Relaxed structures from a DFT study of one H2O molecule in hydrogenated amorphous carbon (a-C:H) with 36% H (modelled as C96H54)

They can include metastable forms, forms that only their symmetry keeps from distorting, and reference structures, such as a clean host or a free molecule. Many lattices were held, and may come from another functional. Learned potentials proposed many of the starting structures, and made any amorphous part.

A cell of the film with one added H2O (96 C, 56 H and 1 O atoms), relaxed in r2SCAN+rVV10:
153
Lattice="10.3163 0.1272 0.0438 0.1271 10.4999 -0.0639 0.0438 -0.0637 10.2282" pbc="T T T"
C 4.483 6.597 0.043
C 3.801 0.33 0.114
C 6.389 8.516 0.107
C 8.251 10.042 0.152
C 5.058 4.101 0.269
C 9.72 10.378 0.255
H 9.668 0.955 0.458
H 3.907 7.4 0.508
H 6.426 1.628 0.566
C 1.001 8.388 0.762
H 8.84 2.93 0.925
C 2.3 9.189 0.872
H 3.847 2.571 0.984
C 4.503 5.416 0.992
C 4.766 0.369 1.054
C 8.842 6.759 1.062
C 7.821 5.584 1.231
C 5.641 1.604 1.321
C 4.833 2.928 1.295
C 3.004 5.205 1.321
C 10.204 6.312 1.428
C 0.998 6.958 1.411
H 0.292 1.735 1.531
C 6.569 6.44 1.45
C 10.248 9.571 1.48
C 6.514 9.006 1.579
C 7.807 9.942 1.614
H 7.266 3.028 1.67
H 0.305 4.085 1.706
C 5.172 9.672 1.829
C 8.33 3.094 1.881
C 5.369 5.837 2.095
C 2.206 6.378 2.093
C 10.06 5.036 2.215
C 8.463 7.662 2.216
C 8.942 9.066 2.18
C 2.755 9.537 2.226
H 2.357 3.275 2.346
C 8.505 4.588 2.313
H 2.912 7.184 2.278
C 6.949 7.689 2.276
C 10.267 1.495 2.548
C 3.073 4.099 2.469
H 4.869 6.73 2.455
C 4.148 9.142 2.511
C 0.49 10.384 2.624
C 7.61 0.686 2.65
C 6.275 1.353 2.651
C 4.485 3.538 2.671
C 8.728 1.875 2.802
H 8.84 7.191 3.124
C 1.896 10.112 3.069
H 0.528 1.949 3.224
H 4.33 8.307 3.182
H 9.008 9.3 3.237
C 5.293 4.829 3.252
H 6.589 7.611 3.313
C 0.369 5.216 3.538
C 1.78 5.818 3.498
H 7.7 0.181 3.615
H 10.255 10.226 3.574
C 5.615 1.633 3.793
C 4.453 2.52 3.787
C 8.014 4.706 3.804
C 2.855 4.811 3.824
H 4.072 6.545 3.87
H 10.064 6.15 3.985
H 8.202 5.733 4.093
H 6.436 3.376 4.247
C 6.492 4.453 4.211
C 4.214 5.504 4.161
H 1.793 6.652 4.204
C 8.685 2.254 4.329
C 0.146 4.027 4.392
C 2.312 10.297 4.512
H 3.23 0.116 4.58
C 8.992 3.776 4.628
H 9.522 1.685 4.766
C 3.574 2.654 4.8
C 2.57 3.774 4.902
C 1.14 3.352 4.974
H 6.351 0.121 5.069
H 1.595 0.59 5.052
C 6.237 1.204 5.1
H 4.2 8.421 5.22
H 8.889 8.733 5.217
C 7.524 1.956 5.316
C 2.184 9.032 5.31
H 9.137 6.574 5.417
H 7.277 9.398 5.526
H 0.93 2.496 5.615
C 5.98 4.926 5.638
C 4.773 5.533 5.553
C 3.205 8.198 5.613
H 3.608 1.975 5.651
H 1.19 8.787 5.692
H 5.583 1.426 5.949
H 2.778 4.249 5.88
C 8.095 8.826 5.965
C 8.733 3.841 6.141
C 8.278 6.42 6.06
C 7.698 2.749 6.377
C 7.607 7.496 6.437
H 1.067 5.48 6.504
C 3.12 7.116 6.58
H 9.669 3.609 6.653
C 4.029 6.083 6.687
C 8.167 5.14 6.787
C 6.646 4.733 7.015
C 0.945 6.237 7.275
C 8.55 9.446 7.281
H 8.584 10.541 7.251
C 6.84 3.278 7.411
H 5.719 8.004 7.352
C 1.945 7.179 7.489
H 9.546 9.071 7.529
H 9.619 1.783 7.708
C 6.729 7.708 7.668
H 4.036 4.29 7.819
O 0.198 1.779 8.017
C 4.299 5.351 7.99
H 2.498 10.064 8.012
C 8.935 5.477 8.082
C 10.102 6.433 8.077
H 3.797 8.929 8.249
C 5.894 5.3 8.277
C 7.47 8.956 8.265
H 6.739 9.774 8.323
H 9.348 4.535 8.467
C 1.837 8.108 8.545
H 0.29 1.088 8.689
C 6.676 3.045 8.716
C 6.611 6.556 8.737
C 2.819 9.228 8.661
C 7.99 6.065 9.135
C 10.024 7.325 9.146
H 6.993 2.108 9.168
C 3.626 5.786 9.28
C 6.307 4.272 9.526
C 0.813 7.965 9.494
H 1.985 4.391 9.555
H 10.32 10.066 9.574
H 3.747 1.113 9.652
C 7.837 8.644 9.712
H 4.362 3.765 9.752
H 5.754 9.115 9.798
H 7.633 0.263 9.893
H 8.446 4.135 9.944
C 8.707 7.267 9.858
C 2.699 5.08 10.008
C 7.682 4.894 10.085
C 3.011 9.684 10.063
C 6.007 6.995 10.169

A cell of the film with one added H2O (96 C, 56 H and 1 O atoms), relaxed in r2SCAN+rVV10:
153
Lattice="10.3163 0.1272 0.0438 0.1271 10.4999 -0.0639 0.0438 -0.0637 10.2282" pbc="T T T"
C 3.817 0.326 0.041
C 4.485 6.611 -0.01
C 6.389 8.523 0.051
C 8.248 10.05 0.096
C 5.044 4.113 0.212
C 9.713 10.397 0.199
H 9.647 0.973 0.407
H 6.424 1.644 0.506
H 3.91 7.414 0.457
C 0.994 8.401 0.706
C 2.295 9.204 0.812
H 3.837 2.572 0.929
H 8.849 2.938 0.879
C 4.494 5.428 0.937
C 4.769 0.376 0.994
C 8.837 6.765 1.011
C 4.824 2.936 1.236
C 7.815 5.59 1.181
C 5.638 1.615 1.26
C 2.994 5.227 1.269
C 10.198 6.322 1.382
C 6.564 6.449 1.398
C 0.99 6.972 1.364
C 10.242 9.585 1.421
H 0.278 1.749 1.484
C 6.511 9.014 1.524
H 7.266 3.035 1.608
C 7.802 9.951 1.557
H 0.296 4.093 1.654
C 8.329 3.1 1.828
C 5.17 9.681 1.773
C 5.362 5.847 2.041
C 2.196 6.394 2.05
C 8.937 9.076 2.124
C 10.054 5.044 2.167
H 2.901 7.2 2.24
C 6.944 7.699 2.223
C 8.457 7.671 2.163
C 2.752 9.552 2.165
H 2.344 3.288 2.289
C 8.499 4.594 2.265
C 3.062 4.111 2.413
H 4.864 6.74 2.401
C 10.257 1.503 2.499
C 4.143 9.153 2.452
C 7.602 0.694 2.594
C 6.268 1.362 2.591
C 4.475 3.547 2.613
C 0.484 10.392 2.569
C 8.72 1.881 2.751
C 1.891 10.123 3.01
H 8.834 7.202 3.073
H 4.321 8.317 3.124
H 0.516 1.953 3.18
C 5.285 4.837 3.197
H 9.003 9.31 3.181
H 6.583 7.622 3.259
C 0.36 5.221 3.491
C 1.77 5.825 3.452
H 10.254 10.228 3.52
H 7.688 0.187 3.558
C 5.601 1.636 3.731
C 4.442 2.526 3.726
C 8.006 4.709 3.755
C 2.846 4.818 3.772
H 4.062 6.552 3.812
H 10.054 6.154 3.938
H 8.196 5.735 4.047
C 4.205 5.512 4.106
H 6.423 3.384 4.199
C 6.483 4.461 4.158
H 1.783 6.655 4.162
C 8.671 2.253 4.279
C 0.136 4.031 4.347
H 3.227 0.12 4.521
C 2.308 10.305 4.451
C 8.982 3.774 4.583
H 9.503 1.679 4.718
C 3.566 2.659 4.742
C 2.564 3.78 4.85
C 1.133 3.36 4.927
H 6.336 0.115 4.997
H 1.593 0.602 4.988
C 6.22 1.198 5.036
H 4.189 8.428 5.16
H 8.905 8.733 5.166
C 2.174 9.04 5.249
C 7.502 1.956 5.258
H 9.143 6.569 5.369
C 4.765 5.545 5.497
H 7.298 9.41 5.477
H 3.604 1.98 5.591
H 0.923 2.497 5.559
C 5.973 4.939 5.583
C 3.194 8.206 5.553
H 1.179 8.799 5.631
H 2.778 4.256 5.826
H 5.563 1.411 5.885
C 8.111 8.831 5.915
C 8.282 6.419 6.01
C 8.715 3.83 6.095
C 7.664 2.754 6.314
H 1.058 5.484 6.448
C 7.616 7.5 6.383
C 3.11 7.126 6.521
H 9.636 3.558 6.621
C 4.023 6.098 6.63
C 8.164 5.138 6.738
C 6.637 4.743 6.961
C 0.939 6.239 7.222
C 8.571 9.445 7.233
H 8.634 10.539 7.214
H 5.727 8.015 7.294
C 6.816 3.284 7.352
C 1.937 7.184 7.432
H 9.557 9.046 7.484
C 6.736 7.716 7.613
H 4.025 4.311 7.769
C 4.293 5.372 7.934
H 2.51 10.059 7.944
C 8.931 5.476 8.034
C 10.098 6.432 8.028
C 5.888 5.313 8.223
H 3.798 8.914 8.194
C 7.48 8.962 8.209
H 6.753 9.784 8.262
H 9.341 4.534 8.423
C 1.831 8.112 8.489
C 2.821 9.225 8.599
C 6.657 3.051 8.658
C 6.61 6.564 8.683
H 6.974 2.114 9.105
C 7.986 6.068 9.084
C 10.021 7.327 9.095
C 3.625 5.813 9.227
O 1.246 2.116 9.325
C 0.808 7.971 9.44
C 6.295 4.281 9.47
H 1.881 4.553 9.491
H 10.313 10.124 9.509
H 3.799 1.089 9.552
H 1.435 1.235 9.684
H 1.955 2.679 9.672
H 4.347 3.782 9.694
C 7.838 8.65 9.658
H 5.756 9.121 9.738
H 7.628 0.267 9.834
C 8.704 7.271 9.807
H 8.431 4.134 9.895
C 7.672 4.898 10.034
C 2.68 5.128 9.956
C 3.013 9.689 9.999
C 6.008 7.004 10.116

A cell of the film with one added H2O (96 C, 56 H and 1 O atoms), relaxed in r2SCAN+rVV10:
153
Lattice="10.3163 0.1272 0.0438 0.1271 10.4999 -0.0639 0.0438 -0.0637 10.2282" pbc="T T T"
C 4.464 6.6 0.02
C 6.373 8.516 0.085
C 8.24 10.037 0.131
C 3.733 0.337 0.154
C 5.037 4.103 0.241
C 9.707 10.38 0.238
H 9.645 0.955 0.45
H 6.387 1.61 0.522
H 3.888 7.403 0.486
C 0.972 8.377 0.755
H 8.843 2.929 0.909
C 2.271 9.165 0.877
H 3.825 2.578 0.954
C 4.483 5.418 0.968
C 8.821 6.753 1.045
C 4.733 0.364 1.051
C 7.798 5.58 1.213
C 5.614 1.601 1.29
C 4.813 2.929 1.264
C 2.983 5.207 1.298
C 10.181 6.301 1.412
C 6.548 6.44 1.43
C 0.971 6.949 1.397
H 0.284 1.722 1.52
C 10.227 9.567 1.466
H 7.258 3.014 1.631
C 6.497 9.003 1.559
C 7.79 9.939 1.59
H 0.283 4.074 1.696
C 5.156 9.664 1.813
C 8.318 3.087 1.857
C 5.347 5.838 2.072
C 2.182 6.375 2.075
C 10.037 5.028 2.2
C 8.443 7.658 2.198
C 8.921 9.064 2.162
C 2.734 9.516 2.227
H 2.339 3.273 2.316
C 8.483 4.58 2.295
H 2.886 7.183 2.26
C 6.93 7.687 2.256
C 3.053 4.098 2.441
H 4.847 6.731 2.432
C 10.253 1.487 2.536
C 4.134 9.133 2.502
C 7.593 0.685 2.62
C 6.261 1.356 2.613
C 4.466 3.539 2.64
C 0.471 10.374 2.615
C 8.714 1.869 2.779
H 8.819 7.187 3.107
C 1.877 10.101 3.065
H 0.511 1.939 3.214
C 5.272 4.828 3.227
H 4.325 8.301 3.175
H 8.981 9.297 3.22
H 6.567 7.609 3.291
C 0.346 5.211 3.522
C 1.758 5.812 3.48
H 7.675 0.181 3.586
H 10.233 10.218 3.562
C 4.432 2.515 3.744
C 5.594 1.629 3.75
C 7.991 4.697 3.785
C 2.834 4.805 3.8
H 4.047 6.542 3.846
H 10.042 6.146 3.967
C 4.191 5.501 4.137
H 8.182 5.724 4.073
H 6.406 3.373 4.225
C 6.469 4.45 4.188
H 1.773 6.646 4.187
C 8.662 2.245 4.306
C 0.123 4.022 4.377
C 2.295 10.302 4.504
H 3.212 0.123 4.572
C 8.97 3.766 4.611
H 9.492 1.671 4.748
C 3.547 2.634 4.753
C 2.554 3.761 4.87
H 6.343 0.105 4.997
H 1.578 0.599 5.037
C 1.122 3.348 4.952
C 6.214 1.187 5.051
H 4.182 8.428 5.209
H 8.882 8.73 5.197
C 7.491 1.949 5.283
C 2.167 9.042 5.309
H 9.124 6.564 5.397
C 4.749 5.533 5.531
H 7.275 9.405 5.52
H 3.582 1.959 5.6
H 0.913 2.478 5.576
C 5.957 4.926 5.614
C 3.189 8.207 5.607
H 1.174 8.796 5.693
H 5.543 1.38 5.888
H 2.775 4.222 5.852
C 8.091 8.825 5.95
C 8.264 6.413 6.039
C 8.704 3.824 6.122
C 7.657 2.742 6.342
C 7.598 7.493 6.416
H 1.056 5.486 6.484
H 9.628 3.559 6.646
C 3.104 7.122 6.568
C 4.009 6.085 6.666
C 8.15 5.132 6.767
C 6.623 4.734 6.991
H 8.619 10.529 7.249
C 0.93 6.236 7.26
H 5.71 8.007 7.328
C 8.556 9.435 7.267
C 6.817 3.277 7.383
C 1.929 7.18 7.48
H 9.541 9.035 7.518
O 4.063 1.485 7.617
C 6.719 7.707 7.646
H 4.853 2.022 7.813
H 4.008 4.294 7.797
H 4.306 0.585 7.876
C 4.278 5.353 7.968
H 2.443 10.071 8.032
C 8.916 5.473 8.063
C 10.086 6.427 8.061
H 3.763 8.941 8.25
C 7.466 8.952 8.244
C 5.874 5.302 8.254
H 6.741 9.777 8.299
H 9.324 4.529 8.452
C 1.815 8.104 8.54
C 6.663 3.047 8.694
C 6.594 6.556 8.715
C 2.783 9.234 8.667
H 7 2.118 9.147
C 7.971 6.062 9.116
C 10.006 7.316 9.133
C 3.606 5.79 9.258
C 6.287 4.274 9.503
H 1.961 4.401 9.534
C 0.791 7.956 9.486
H 10.319 10.11 9.556
H 3.612 1.147 9.75
H 4.34 3.77 9.724
C 7.823 8.64 9.693
C 8.688 7.261 9.841
H 5.739 9.119 9.777
H 7.624 0.258 9.87
H 8.423 4.131 9.928
C 2.678 5.086 9.986
C 7.66 4.892 10.065
C 5.989 6.996 10.146
C 2.971 9.675 10.075

A cell of the film with one added H2O (96 C, 56 H and 1 O atoms), relaxed in r2SCAN+rVV10:
153
Lattice="10.3163 0.1272 0.0438 0.1271 10.4999 -0.0639 0.0438 -0.0637 10.2282" pbc="T T T"
C 4.396 6.573 0.01
C 3.707 0.303 0.078
C 6.305 8.489 0.069
C 8.168 10.014 0.114
C 4.967 4.076 0.235
C 9.636 10.358 0.216
H 9.581 0.933 0.427
H 6.336 1.604 0.527
H 3.822 7.377 0.475
C 0.912 8.36 0.729
C 2.214 9.157 0.837
H 3.755 2.545 0.945
H 8.765 2.904 0.895
C 4.676 0.342 1.013
C 4.415 5.392 0.96
C 8.754 6.729 1.031
C 7.732 5.556 1.2
C 5.551 1.578 1.28
C 4.742 2.901 1.257
C 2.916 5.183 1.291
C 10.116 6.283 1.399
C 6.481 6.415 1.418
C 0.908 6.931 1.381
C 10.161 9.546 1.441
H 0.207 1.704 1.495
C 6.429 8.98 1.541
H 7.183 2.997 1.626
C 7.721 9.916 1.574
H 0.216 4.055 1.677
C 8.245 3.065 1.846
C 5.086 9.645 1.789
C 5.281 5.812 2.063
C 2.116 6.353 2.065
C 8.855 9.041 2.142
C 9.971 5.006 2.186
C 8.375 7.636 2.181
C 6.862 7.665 2.241
C 2.67 9.506 2.189
H 2.266 3.25 2.307
C 8.416 4.558 2.282
H 2.82 7.16 2.252
C 2.983 4.072 2.435
H 4.782 6.705 2.424
C 10.18 1.466 2.512
C 4.064 9.115 2.475
C 7.522 0.658 2.611
C 6.186 1.326 2.61
C 4.395 3.51 2.635
C 0.404 10.355 2.588
C 8.641 1.845 2.766
C 1.81 10.082 3.032
H 8.752 7.167 3.092
H 4.25 8.282 3.147
H 0.44 1.918 3.19
C 5.204 4.801 3.218
H 8.921 9.276 3.199
H 6.501 7.589 3.277
C 0.278 5.187 3.51
C 1.69 5.789 3.47
H 10.171 10.195 3.538
H 7.609 0.152 3.575
C 4.364 2.49 3.748
C 5.523 1.601 3.752
C 7.923 4.674 3.772
C 2.766 4.781 3.792
H 3.981 6.517 3.836
H 9.973 6.121 3.956
C 4.124 5.476 4.128
H 8.114 5.7 4.063
H 6.342 3.348 4.216
C 6.401 4.424 4.178
H 1.704 6.622 4.177
C 8.592 2.219 4.294
C 10.371 4.124 4.408
H 3.145 0.086 4.544
C 2.227 10.267 4.474
C 8.9 3.74 4.597
H 9.425 1.644 4.731
C 3.487 2.622 4.764
C 1.053 3.322 4.939
C 2.484 3.742 4.87
H 6.261 0.081 5.018
H 1.51 0.562 5.011
C 6.143 1.164 5.057
H 4.112 8.394 5.189
H 8.818 8.699 5.184
C 7.425 1.922 5.276
C 2.096 9.003 5.274
H 9.058 6.537 5.387
H 0.843 2.441 5.549
C 4.683 5.507 5.52
H 7.211 9.374 5.497
H 3.524 1.942 5.614
C 5.89 4.9 5.604
C 3.117 8.171 5.58
H 1.101 8.757 5.652
H 2.697 4.22 5.846
H 5.487 1.377 5.906
C 8.025 8.796 5.933
C 8.196 6.386 6.027
C 8.631 3.801 6.108
C 7.589 2.718 6.335
C 7.53 7.466 6.403
H 0.98 5.458 6.462
C 3.031 7.09 6.547
H 9.561 3.542 6.626
C 3.94 6.057 6.654
C 8.079 5.106 6.755
C 6.555 4.705 6.982
C 0.859 6.205 7.244
H 8.537 10.507 7.227
H 5.642 7.98 7.315
C 8.485 9.411 7.251
C 6.74 3.248 7.374
C 1.857 7.151 7.457
H 9.473 9.02 7.503
C 6.65 7.68 7.632
H 3.949 4.264 7.789
H 0.758 2.9 8.04
C 4.21 5.326 7.958
C 8.845 5.445 8.05
C 10.016 6.397 8.047
H 2.368 10.058 8.003
C 5.805 5.274 8.244
H 3.689 8.933 8.191
C 7.395 8.927 8.229
H 6.667 9.748 8.282
H 10.22 1.796 8.419
H 9.247 4.5 8.444
C 1.745 8.083 8.51
O 0.73 2.116 8.608
C 2.716 9.212 8.624
C 6.581 3.016 8.68
C 6.525 6.529 8.703
H 6.889 2.076 9.129
C 7.902 6.035 9.103
C 9.939 7.29 9.116
C 3.537 5.764 9.248
C 6.216 4.245 9.492
H 1.9 4.361 9.54
C 0.725 7.933 9.463
H 10.247 10.082 9.534
H 3.632 1.088 9.623
H 4.27 3.742 9.718
C 7.754 8.615 9.677
C 8.621 7.236 9.826
H 5.671 9.088 9.758
H 7.546 0.232 9.853
H 8.354 4.104 9.916
C 2.612 5.059 9.979
C 2.921 9.654 10.028
C 7.591 4.865 10.053
C 5.921 6.969 10.134

A cell of the film with one added H2O (96 C, 56 H and 1 O atoms), relaxed in r2SCAN+rVV10:
153
Lattice="10.3163 0.1272 0.0438 0.1271 10.4999 -0.0639 0.0438 -0.0637 10.2282" pbc="T T T"
C 4.526 6.593 0.017
C 6.436 8.508 0.08
C 8.302 10.028 0.127
C 3.788 0.336 0.155
C 5.098 4.096 0.237
C 9.769 10.371 0.234
H 9.707 0.947 0.446
H 6.451 1.601 0.521
H 3.952 7.396 0.483
C 1.033 8.367 0.751
H 3.888 2.571 0.95
H 8.905 2.92 0.905
C 2.331 9.155 0.872
C 4.794 0.357 1.046
C 4.544 5.411 0.964
C 8.882 6.744 1.042
C 7.859 5.571 1.21
C 5.676 1.593 1.287
C 4.876 2.922 1.26
C 3.045 5.199 1.294
C 10.242 6.292 1.409
C 6.609 6.431 1.426
C 1.032 6.94 1.393
H 0.35 1.712 1.518
C 10.288 9.558 1.462
H 7.319 3.004 1.627
C 6.559 8.995 1.553
C 7.851 9.93 1.586
H 0.344 4.065 1.692
C 5.217 9.655 1.806
C 8.38 3.078 1.854
C 5.409 5.83 2.069
C 2.243 6.366 2.071
C 10.098 5.018 2.196
C 8.504 7.649 2.194
C 8.982 9.055 2.158
C 2.796 9.506 2.222
H 2.401 3.265 2.31
C 8.544 4.571 2.292
H 2.946 7.174 2.258
C 6.991 7.679 2.251
C 3.115 4.09 2.436
H 4.909 6.723 2.429
C 10.315 1.476 2.533
C 4.196 9.122 2.495
C 7.654 0.676 2.617
C 6.322 1.346 2.611
C 4.528 3.531 2.636
C 0.532 10.364 2.611
C 8.775 1.859 2.776
H 8.88 7.179 3.103
C 1.938 10.091 3.06
H 0.572 1.928 3.213
C 5.333 4.819 3.223
H 4.388 8.288 3.164
H 9.042 9.289 3.215
H 6.628 7.602 3.286
C 0.407 5.201 3.518
C 1.819 5.802 3.476
H 7.736 0.171 3.583
H 10.295 10.207 3.559
C 5.653 1.618 3.747
C 4.491 2.505 3.736
C 8.052 4.688 3.782
C 2.895 4.795 3.795
H 4.107 6.532 3.843
H 10.103 6.136 3.963
C 4.252 5.492 4.134
H 8.243 5.715 4.07
H 6.466 3.364 4.221
C 6.529 4.441 4.185
H 1.834 6.635 4.183
C 8.721 2.235 4.303
C 0.183 4.013 4.373
C 2.356 10.291 4.499
H 3.274 0.108 4.565
C 9.03 3.756 4.608
H 9.551 1.661 4.745
C 3.602 2.62 4.741
C 1.182 3.339 4.948
C 2.614 3.749 4.864
H 6.392 0.097 5.008
H 1.642 0.59 5.031
C 6.269 1.18 5.052
H 4.239 8.416 5.198
H 8.948 8.718 5.192
C 7.549 1.939 5.28
C 2.226 9.031 5.303
H 9.188 6.553 5.394
C 4.81 5.524 5.527
H 7.342 9.396 5.513
H 3.633 1.946 5.587
H 0.974 2.47 5.574
C 6.018 4.917 5.61
C 3.247 8.196 5.599
H 1.233 8.787 5.688
H 2.839 4.205 5.848
H 5.599 1.386 5.888
C 8.157 8.814 5.944
C 8.327 6.403 6.035
C 8.764 3.814 6.119
C 7.717 2.733 6.339
C 7.662 7.483 6.411
H 1.12 5.475 6.483
H 9.689 3.548 6.643
C 3.165 7.113 6.564
C 4.071 6.078 6.663
C 8.211 5.122 6.764
C 6.684 4.725 6.988
H 8.687 10.518 7.245
C 0.993 6.227 7.258
H 5.774 7.998 7.323
C 8.622 9.424 7.263
C 6.877 3.269 7.38
C 1.991 7.172 7.476
H 9.607 9.022 7.513
C 6.783 7.698 7.641
O 3.998 1.693 7.659
H 4.845 2.158 7.804
H 4.064 4.29 7.794
H 4.185 0.771 7.889
C 4.34 5.346 7.965
H 2.482 10.072 8.034
C 8.979 5.463 8.059
C 10.148 6.417 8.058
C 7.531 8.943 8.239
H 3.818 8.955 8.236
C 5.936 5.294 8.251
H 6.805 9.768 8.292
H 9.386 4.519 8.449
C 1.876 8.098 8.535
C 6.725 3.039 8.691
C 6.656 6.547 8.711
C 2.838 9.234 8.662
H 7.056 2.107 9.143
C 8.033 6.053 9.112
C 10.068 7.306 9.129
C 3.668 5.784 9.254
C 6.349 4.267 9.499
H 2.027 4.39 9.529
C 0.852 7.948 9.482
H 10.38 10.1 9.552
H 4.402 3.763 9.721
C 7.886 8.632 9.688
H 3.654 1.158 9.771
C 8.751 7.252 9.837
H 5.802 9.111 9.771
H 7.685 0.248 9.865
H 8.484 4.122 9.925
C 2.74 5.078 9.982
C 7.722 4.884 10.062
C 6.051 6.988 10.141
C 3.029 9.67 10.072

A cell of the film with one added H2O (96 C, 56 H and 1 O atoms), relaxed in r2SCAN+rVV10:
153
Lattice="10.3738 -0.4074 0.0227 -0.4017 10.5563 0.1752 0.0237 0.1785 10.1646" pbc="T T T"
C 5.77 2.321 0.229
C 5.966 4.822 0.243
C 5.154 7.212 0.189
C 3.752 9.309 0.323
H 1.268 9.367 0.308
C 4.98 3.683 0.379
C 4.976 1.034 0.643
C 3.404 1.385 0.567
H 9.667 6.012 0.729
C 6.175 6.204 0.835
C 0.762 2.194 0.858
H 10.138 2.225 0.931
H 6.662 2.404 0.854
H 7.21 8.912 0.874
H 2.107 6.363 0.988
C 8.718 6.437 1.048
H 2.849 0.592 1.08
C 3.171 6.246 1.135
H 3.034 9.67 1.056
C 4.56 8.318 1.155
C 3.072 2.634 1.269
H 1.247 7.87 1.298
H 0.704 1.242 1.413
C 1.825 3.056 1.46
C 4.094 3.643 1.559
H 1.093 5.071 1.932
C 6.919 8.931 1.927
C 5.402 0.307 1.992
C 3.311 4.905 1.989
H 7.4 1.142 2.113
C 3.711 7.385 2.088
C 5.435 9.287 2.069
C 1.854 4.352 2.25
H -0.336 9.501 2.203
C 8.576 7.011 2.252
C 1.423 8.298 2.272
H 4.737 3.314 2.383
C 6.156 6.436 2.377
H 7.577 9.662 2.405
H 4.515 0.292 2.646
C 7.209 7.571 2.638
C 6.539 0.96 2.769
H 6.566 5.542 2.872
C 2.601 8.082 2.878
C 0.198 8.859 2.917
H 9.473 4.544 2.972
C 4.699 6.678 3.064
H 5.202 9.006 3.099
C 9.739 7.189 3.152
C 3.974 5.287 3.341
H 8.342 2.9 3.418
H 6.895 0.19 3.47
H 4.834 4.639 3.542
H 1.211 0.134 3.688
C 6.378 2.138 3.68
H 7.224 7.793 3.714
C 1.804 4.128 3.766
H 2.104 3.074 3.923
C -0.101 6.643 3.901
C 7.424 2.908 3.997
C 9.808 4.839 3.973
C 0.536 9.661 4.162
H -0.026 3.258 4.277
C 2.712 8.427 4.311
H 4.504 3.008 4.361
C 2.941 4.901 4.407
C 4.858 7.313 4.407
C 0.451 4.232 4.48
H 0.79 6.879 4.482
H 8.921 4.774 4.599
C 5.283 2.314 4.692
H -0.35 9.765 4.799
H 4.756 1.376 4.892
C 1.695 9.11 4.938
H 5.766 7.072 4.961
C 3.872 7.972 5.051
C 7.362 3.463 5.398
H 9.035 2.15 5.501
H 7.331 4.558 5.476
H 5.556 10.332 5.593
C 3.075 4.679 5.742
H 5.03 5.482 5.793
H 8.766 6.701 5.825
C 6.056 2.844 5.932
C 0.63 4.222 5.977
C 6.694 0.244 6.061
H 3.681 10.397 6.095
C 8.55 2.833 6.208
H 7.736 9.216 6.196
C 1.809 9.493 6.329
H 3.788 2.042 6.548
C 1.897 4.19 6.536
C 4.372 4.952 6.485
C 4.007 8.338 6.515
H 9.657 0.689 6.59
C 7.443 10.201 6.559
C 6.501 1.566 6.747
H 5.076 8.562 6.672
C 9.721 3.713 6.826
C 8.515 6.252 6.78
H -0.245 9.577 6.813
C 3.245 9.643 6.768
C 5.168 3.662 6.949
C 0.769 9.781 7.146
C 8.758 0.506 7.204
H 2.473 1.183 7.304
C 7.925 1.856 7.275
C 9.078 5.012 7.318
C 4.304 2.484 7.396
C 4.045 5.889 7.634
C 3.693 7.305 7.587
H 7.09 7.683 7.609
C 7.64 6.751 7.687
C 5.469 1.58 7.929
C 2.074 3.601 7.902
H 9.793 1.945 7.981
C 2.646 0.631 8.225
C 9.988 2.983 8.169
C 3.36 10.146 8.185
C 5.71 3.89 8.386
C 9.294 -0.097 8.53
C 4.999 0.291 8.508
C 3.35 2.98 8.497
C 1.017 10.324 8.541
C 0.986 3.198 8.597
C 8.609 4.833 8.578
H 8.957 9.372 8.552
C 7.729 2.366 8.714
C 6.225 2.544 8.912
C 4.007 5.468 8.924
C 7.599 5.887 8.926
H 0.148 5.953 8.868
C 3.382 7.692 8.853
C 0.358 0.633 9.092
C 8.809 3.446 9.08
C 6.431 4.977 9.132
H 1.595 5.506 9.119
C 4.343 4.033 9.172
C 3.002 9.048 9.244
H 8.54 -0.008 9.319
C 2.737 1.741 9.313
H 0.928 8.261 9.314
H 7.993 1.548 9.386
C 1.172 2.034 9.534
O 0.887 6.057 9.497
H 5.652 7.853 9.482
C 1.468 9.198 9.461
C 4.999 0.1 9.831
C 3.848 6.64 9.884
H 7.553 7.745 9.951
H 0.246 0.175 10.081
H 9.017 3.422 10.152
C 7.59 6.702 10.277
